Relaxed structures: R-3c Zr3O(0001) on P-3m1 MgCl2(0001)

3 cells of Zr3O(0001) on 7 of MgCl2(0001), with [01-10] along [5-4-10]; the film is strained by −2.2% and −2.2% in the plane and +1.7% along its normal. The learned potential PET-MAD placed the film on the substrate, for up to three pairs of terminations. DFT then relaxed up to 6 Å on each side of the interface, with the rest of the substrate held and the rest of the film rigid, and the same atoms of each slab alone.

The interface (56 Cl, 28 Mg, 15 O and 45 Zr atoms), relaxed in r2SCAN+rVV10:
144
Lattice="-1.8074 9.3914 0 -7.2295 -6.261 0 0 0 48" pbc="T T F"
Cl -7.233 -2.091 6.869
Cl -3.618 -2.091 6.869
Cl -5.426 1.04 6.869
Cl -1.811 1.04 6.869
Cl -7.233 4.17 6.869
Cl -3.618 4.17 6.869
Cl -1.811 7.301 6.869
Mg -5.429 -3.135 8.248
Mg -7.236 -0.005 8.248
Mg -3.621 -0.005 8.248
Mg -0.006 -0.005 8.248
Mg -5.429 3.126 8.248
Mg -1.814 3.126 8.248
Mg -3.621 6.256 8.248
Cl -7.234 -4.179 9.612
Cl -5.427 -1.048 9.612
Cl -1.812 -1.048 9.612
Cl -7.234 2.082 9.612
Cl -3.62 2.082 9.612
Cl -5.427 5.213 9.612
Cl -1.812 5.213 9.612
Cl -7.229 -2.087 12.705
Cl -3.615 -2.087 12.705
Cl -5.422 1.043 12.705
Cl -1.807 1.044 12.705
Cl -7.229 4.174 12.705
Cl -3.615 4.174 12.705
Cl -1.807 7.304 12.705
Mg -5.422 -3.131 14.072
Mg -7.229 0 14.072
Mg -3.615 0 14.072
Mg 0 0 14.072
Mg -5.422 3.13 14.072
Mg -1.807 3.131 14.072
Mg -3.615 6.261 14.072
Cl -7.229 -4.174 15.438
Cl -5.422 -1.043 15.438
Cl -1.807 -1.044 15.438
Cl -7.229 2.087 15.438
Cl -3.615 2.087 15.438
Cl -5.422 5.217 15.438
Cl -1.807 5.217 15.438
Cl -7.229 -2.087 18.55
Cl -3.615 -2.087 18.55
Cl -5.422 1.043 18.55
Cl -1.807 1.044 18.55
Cl -7.229 4.174 18.55
Cl -3.615 4.174 18.55
Cl -1.807 7.304 18.55
Mg -5.422 -3.131 19.916
Mg -7.229 0 19.916
Mg -3.615 0 19.916
Mg 0 0 19.916
Mg -5.422 3.13 19.916
Mg -1.807 3.131 19.916
Mg -3.615 6.261 19.916
Cl -7.229 -4.174 21.282
Cl -5.422 -1.043 21.282
Cl -1.807 -1.044 21.282
Cl -7.229 2.087 21.282
Cl -3.615 2.087 21.282
Cl -5.422 5.217 21.282
Cl -1.807 5.217 21.282
Cl -7.268 -2.13 24.271
Cl -3.603 -2.124 24.276
Cl -1.796 1.027 24.322
Cl -5.427 1.058 24.256
Cl -7.248 4.147 24.323
Cl -3.625 4.154 24.331
Cl -1.835 7.306 24.311
Mg -5.434 -3.147 25.635
Mg -7.241 -0.016 25.6
Mg -3.629 -0.019 25.619
Mg -5.431 3.109 25.687
Mg -1.818 3.112 25.699
Mg -3.627 6.243 25.691
Mg -1.817 9.371 25.73
Cl -5.447 -1.049 26.916
Cl -7.22 2.044 27.039
Cl -3.634 2.041 27.047
Cl -1.794 5.21 27.039
Cl -7.23 -4.176 27.07
Cl -1.846 -1.064 27.057
Cl -5.44 5.212 27.059
O -8.85 2.916 29.734
O -3.419 3.97 29.714
O -5.215 -1.271 29.792
Zr -3.945 2.251 30.746
Zr -5.776 -2.973 30.806
Zr -3.456 -0.903 30.805
Zr -6.426 0.074 30.81
Zr -1.008 1.119 30.783
Zr -7.083 3.272 30.774
Zr -1.669 4.337 30.76
Zr -4.635 5.276 30.769
Zr -2.155 7.471 30.777
O -8.242 -0.223 32.104
O -2.808 0.829 32.102
O -6.427 4.981 32.105
Zr -6.421 -4.723 33.368
Zr -4.002 -2.68 33.365
Zr -7.065 -1.63 33.36
Zr -1.635 -0.581 33.37
Zr -4.611 0.503 33.357
Zr -7.622 1.496 33.373
Zr -2.194 2.545 33.364
Zr -5.254 3.582 33.363
Zr -2.812 5.72 33.361
O -7.638 -3.356 34.688
O -5.832 1.857 34.687
O -4.026 7.079 34.688
Zr -5.854 -2.978 36.017
Zr -3.434 -0.957 36.024
Zr -6.395 0.129 36.017
Zr -0.972 1.173 36.017
Zr -4.047 2.239 36.017
Zr -7.049 3.217 36.024
Zr -1.626 4.261 36.024
Zr -4.587 5.347 36.017
Zr -2.239 7.457 36.017
O -5.231 -1.269 37.337
O -8.846 2.905 37.337
O -3.424 3.949 37.337
Zr -6.398 -4.775 38.637
Zr -4.064 -2.673 38.635
Zr -7.026 -1.578 38.639
Zr -1.604 -0.534 38.639
Zr -4.59 0.443 38.637
Zr -7.679 1.501 38.635
Zr -2.256 2.544 38.635
Zr -5.218 3.64 38.639
Zr -2.783 5.66 38.637
O -8.238 -0.224 39.899
O -2.816 0.82 39.899
O -6.431 4.994 39.899
Zr -5.816 -3.028 41.239
Zr -3.419 -0.902 41.232
Zr -6.448 0.12 41.234
Zr -1.026 1.164 41.234
Zr -4.009 2.19 41.239
Zr -7.034 3.272 41.232
Zr -1.612 4.316 41.232
Zr -4.641 5.338 41.234
Zr -2.201 7.407 41.239

The strained slab of R-3c Zr3O(0001) alone (15 O and 45 Zr atoms), relaxed in r2SCAN+rVV10:
60
Lattice="-1.8074 9.3914 0 -7.2295 -6.261 0 0 0 25.6" pbc="T T F"
O -5.219 -1.26 7.023
O -8.833 2.914 7.023
O -3.411 3.958 7.022
Zr -5.759 -2.966 8.058
Zr -3.464 -0.895 8.061
Zr -6.425 0.066 8.067
Zr -1.003 1.109 8.067
Zr -3.952 2.252 8.057
Zr -7.078 3.279 8.061
Zr -1.656 4.323 8.061
Zr -4.618 5.284 8.067
Zr -2.144 7.469 8.058
O -8.227 -0.224 9.384
O -2.805 0.819 9.384
O -6.42 4.993 9.384
Zr -6.414 -4.717 10.646
Zr -7.052 -1.629 10.648
Zr -1.63 -0.585 10.648
Zr -4.606 0.501 10.646
Zr -5.245 3.589 10.648
Zr -2.799 5.718 10.646
Zr -3.995 -2.678 10.651
Zr -7.61 1.496 10.651
Zr -2.188 2.539 10.651
O -7.63 -3.357 11.972
O -5.823 1.86 11.972
O -4.016 7.078 11.972
Zr -5.845 -2.978 13.301
Zr -3.425 -0.957 13.307
Zr -6.385 0.129 13.3
Zr -0.963 1.173 13.3
Zr -4.038 2.239 13.301
Zr -7.04 3.217 13.307
Zr -1.617 4.261 13.307
Zr -4.578 5.347 13.3
Zr -2.23 7.457 13.301
O -5.222 -1.269 14.621
O -8.837 2.905 14.621
O -3.415 3.949 14.621
Zr -6.389 -4.775 15.921
Zr -4.055 -2.673 15.919
Zr -7.017 -1.578 15.923
Zr -1.595 -0.534 15.923
Zr -4.581 0.443 15.921
Zr -7.669 1.501 15.919
Zr -2.247 2.544 15.919
Zr -5.209 3.64 15.923
Zr -2.774 5.66 15.921
O -8.229 -0.224 17.183
O -2.807 0.82 17.183
O -6.421 4.994 17.183
Zr -5.807 -3.027 18.523
Zr -3.41 -0.902 18.516
Zr -6.439 0.12 18.517
Zr -1.017 1.164 18.517
Zr -3.999 2.19 18.523
Zr -7.025 3.272 18.516
Zr -1.603 4.316 18.516
Zr -4.632 5.338 18.517
Zr -2.192 7.407 18.523

The interface (56 Cl, 28 Mg, 15 O and 45 Zr atoms), relaxed in r2SCAN+rVV10:
144
Lattice="-1.8074 9.3914 0 -7.2295 -6.261 0 0 0 48" pbc="T T F"
Cl -7.233 -2.091 6.625
Cl -3.618 -2.091 6.625
Cl -5.426 1.04 6.625
Cl -1.811 1.04 6.625
Cl -7.233 4.17 6.625
Cl -3.618 4.17 6.625
Cl -1.811 7.301 6.625
Mg -5.429 -3.135 8.003
Mg -7.236 -0.005 8.003
Mg -3.621 -0.005 8.003
Mg -0.006 -0.005 8.003
Mg -5.429 3.126 8.003
Mg -1.814 3.126 8.003
Mg -3.621 6.256 8.003
Cl -7.234 -4.179 9.368
Cl -5.427 -1.048 9.368
Cl -1.812 -1.048 9.368
Cl -7.234 2.082 9.368
Cl -3.62 2.082 9.368
Cl -5.427 5.213 9.368
Cl -1.812 5.213 9.368
Cl -7.229 -2.087 12.461
Cl -3.615 -2.087 12.461
Cl -5.422 1.043 12.461
Cl -1.807 1.044 12.461
Cl -7.229 4.174 12.461
Cl -3.615 4.174 12.461
Cl -1.807 7.304 12.461
Mg -5.422 -3.131 13.827
Mg -7.229 0 13.827
Mg -3.615 0 13.827
Mg 0 0 13.827
Mg -5.422 3.13 13.827
Mg -1.807 3.131 13.827
Mg -3.615 6.261 13.827
Cl -7.229 -4.174 15.193
Cl -5.422 -1.043 15.193
Cl -1.807 -1.044 15.193
Cl -7.229 2.087 15.193
Cl -3.615 2.087 15.193
Cl -5.422 5.217 15.193
Cl -1.807 5.217 15.193
Cl -7.229 -2.087 18.306
Cl -3.615 -2.087 18.306
Cl -5.422 1.043 18.306
Cl -1.807 1.044 18.306
Cl -7.229 4.174 18.306
Cl -3.615 4.174 18.306
Cl -1.807 7.304 18.306
Mg -5.422 -3.131 19.672
Mg -7.229 0 19.672
Mg -3.615 0 19.672
Mg 0 0 19.672
Mg -5.422 3.13 19.672
Mg -1.807 3.131 19.672
Mg -3.615 6.261 19.672
Cl -7.229 -4.174 21.038
Cl -5.422 -1.043 21.038
Cl -1.807 -1.044 21.038
Cl -7.229 2.087 21.038
Cl -3.615 2.087 21.038
Cl -5.422 5.217 21.038
Cl -1.807 5.217 21.038
Cl -7.234 -2.092 23.967
Cl -3.615 -2.093 23.973
Cl -5.419 1.043 23.973
Cl -1.822 1.041 23.975
Cl -7.225 4.177 23.972
Cl -3.62 4.168 23.975
Cl -1.808 7.295 23.966
Mg -5.427 -3.132 25.335
Mg -7.231 -0.003 25.329
Mg -3.617 -0.007 25.342
Mg -5.427 3.129 25.342
Mg -1.811 3.127 25.338
Mg -3.613 6.256 25.336
Mg -1.81 9.387 25.326
Cl -7.24 -4.182 26.689
Cl -1.799 -1.053 26.693
Cl -5.426 -1.047 26.689
Cl -7.234 2.088 26.69
Cl -3.632 2.091 26.715
Cl -5.414 5.227 26.709
Cl -1.805 5.202 26.698
Zr -4.181 2.452 30.134
Zr -4.898 5.522 30.148
Zr -6.058 -2.785 30.25
Zr -1.249 1.405 30.248
Zr -1.88 4.599 30.189
Zr -2.484 7.666 30.238
Zr -3.654 -0.658 30.271
Zr -6.7 0.376 30.258
Zr -7.244 3.488 30.264
O -4.845 -4.157 31.523
O -3.051 1.087 31.523
O -1.264 6.29 31.524
Zr -6.653 -4.446 32.793
Zr -4.221 -2.435 32.759
Zr -7.309 -1.379 32.768
Zr -1.88 -0.318 32.801
Zr -4.861 0.792 32.762
Zr -7.864 1.748 32.787
Zr -2.417 2.798 32.775
Zr -5.487 3.835 32.79
Zr -3.06 5.999 32.787
O -2.464 -2.043 34.107
O -6.079 2.118 34.106
O -0.645 3.169 34.105
Zr -6.091 -2.715 35.437
Zr -3.67 -0.693 35.443
Zr -6.631 0.393 35.436
Zr -1.209 1.436 35.436
Zr -4.283 2.502 35.437
Zr -7.285 3.481 35.443
Zr -1.863 4.524 35.443
Zr -4.824 5.61 35.436
Zr -2.476 7.72 35.437
O -5.464 -1.004 36.757
O -0.042 0.04 36.757
O -3.656 4.214 36.757
Zr -6.637 -4.512 38.057
Zr -4.3 -2.409 38.055
Zr -7.255 -1.313 38.059
Zr -1.833 -0.269 38.059
Zr -4.829 0.706 38.057
Zr -7.914 1.765 38.055
Zr -2.492 2.808 38.055
Zr -5.448 3.905 38.059
Zr -3.022 5.923 38.057
O -4.859 -4.133 39.331
O -3.052 1.084 39.331
O -1.244 6.302 39.331
Zr -6.114 -2.782 40.641
Zr -3.615 -0.681 40.625
Zr -6.672 0.439 40.638
Zr -1.25 1.482 40.638
Zr -4.306 2.435 40.641
Zr -7.229 3.493 40.625
Zr -1.807 4.537 40.625
Zr -4.864 5.656 40.638
Zr -2.499 7.653 40.641
O -2.457 -2.045 41.667
O -6.072 2.129 41.667
O -0.65 3.172 41.667

The strained slab of R-3c Zr3O(0001) alone (15 O and 45 Zr atoms), relaxed in r2SCAN+rVV10:
60
Lattice="-1.8074 9.3914 0 -7.2295 -6.261 0 0 0 25.6" pbc="T T F"
Zr -6.046 -2.778 7.061
Zr -3.656 -0.657 7.09
Zr -6.694 0.347 7.073
Zr -1.272 1.391 7.073
Zr -4.238 2.439 7.061
Zr -7.271 3.517 7.09
Zr -1.849 4.56 7.09
Zr -4.887 5.564 7.073
Zr -2.431 7.657 7.061
O -4.859 -4.152 8.379
O -3.052 1.065 8.379
O -1.245 6.283 8.379
Zr -6.666 -4.444 9.635
Zr -4.231 -2.433 9.63
Zr -7.299 -1.382 9.639
Zr -1.876 -0.339 9.639
Zr -4.858 0.773 9.635
Zr -7.846 1.741 9.63
Zr -2.424 2.784 9.63
Zr -5.491 3.835 9.639
Zr -3.051 5.991 9.635
O -2.459 -2.055 10.962
O -6.073 2.119 10.962
O -0.651 3.162 10.962
Zr -6.089 -2.721 12.292
Zr -3.669 -0.7 12.299
Zr -6.63 0.386 12.292
Zr -1.207 1.43 12.292
Zr -4.282 2.496 12.292
Zr -7.284 3.474 12.299
Zr -1.861 4.518 12.299
Zr -4.822 5.604 12.292
Zr -2.474 7.714 12.292
O -5.462 -1.01 13.613
O -0.04 0.034 13.613
O -3.655 4.207 13.613
Zr -6.635 -4.518 14.912
Zr -4.298 -2.416 14.911
Zr -7.254 -1.319 14.915
Zr -1.831 -0.276 14.915
Zr -4.828 0.7 14.912
Zr -7.913 1.758 14.911
Zr -2.491 2.802 14.911
Zr -5.446 3.899 14.915
Zr -3.02 5.917 14.912
O -4.858 -4.139 16.187
O -3.05 1.078 16.187
O -1.243 6.296 16.187
Zr -6.112 -2.789 17.496
Zr -3.613 -0.687 17.481
Zr -6.67 0.432 17.493
Zr -1.248 1.476 17.493
Zr -4.305 2.429 17.496
Zr -7.228 3.487 17.481
Zr -1.806 4.53 17.481
Zr -4.863 5.65 17.493
Zr -2.497 7.646 17.496
O -2.456 -2.051 18.523
O -6.07 2.123 18.523
O -0.648 3.166 18.523
